Relaxed crystal structures

AcGaGe (P6/mmm), relaxed in r2SCAN:
{"group": "P6/mmm", "cell": {"a": 4.415, "c": 9.192}, "sites": [["Ac", "2e", 0, 0, 0.2554], ["Ga", "2c", "1/3", "2/3", 0], ["Ge", "2d", "1/3", "2/3", 0.5]]}

AcGaGe (I-4m2), relaxed in r2SCAN:
{"group": "I-4m2", "cell": {"a": 4.573, "c": 14.726}, "sites": [["Ac", "2a", 0, 0, 0], ["Ac", "2c", 0, 0.5, 0.25], ["Ga", "4e", 0, 0, 0.4167], ["Ge", "4f", 0, 0.5, 0.666]]}

AcGaGe (P-3m1), relaxed in r2SCAN:
{"group": "P-3m1", "cell": {"a": 4.293, "c": 9.724}, "sites": [["Ac", "1a", 0, 0, 0], ["Ac", "1b", 0, 0, 0.5], ["Ga", "2d", "1/3", "2/3", 0.2863], ["Ge", "2d", "1/3", "2/3", 0.7852]]}

AcInGe (P3m1), relaxed in r2SCAN:
{"group": "P3m1", "cell": {"a": 4.492, "c": 5.074}, "sites": [["Ac", "1a", 0, 0, 0], ["In", "1b", "1/3", "2/3", 0.562], ["Ge", "1c", "2/3", "1/3", 0.3724]]}

AcGaGe (I41md), relaxed in PBEsol:
{"group": "I4_1md", "cell": {"a": 4.497, "c": 14.694}, "sites": [["Ac", "4a", 0, 0, 0], ["Ga", "4a", 0, 0, 0.4172], ["Ge", "4a", 0, 0, 0.5852]]}

AcGaGe (Imma), relaxed in PBEsol:
{"group": "Imma", "cell": {"a": 4.444, "b": 4.586, "c": 14.638}, "sites": [["Ac", "4e", 0, 0.25, 0.8769], ["Ga", "4e", 0, 0.25, 0.29], ["Ge", "4e", 0, 0.25, 0.4584]]}
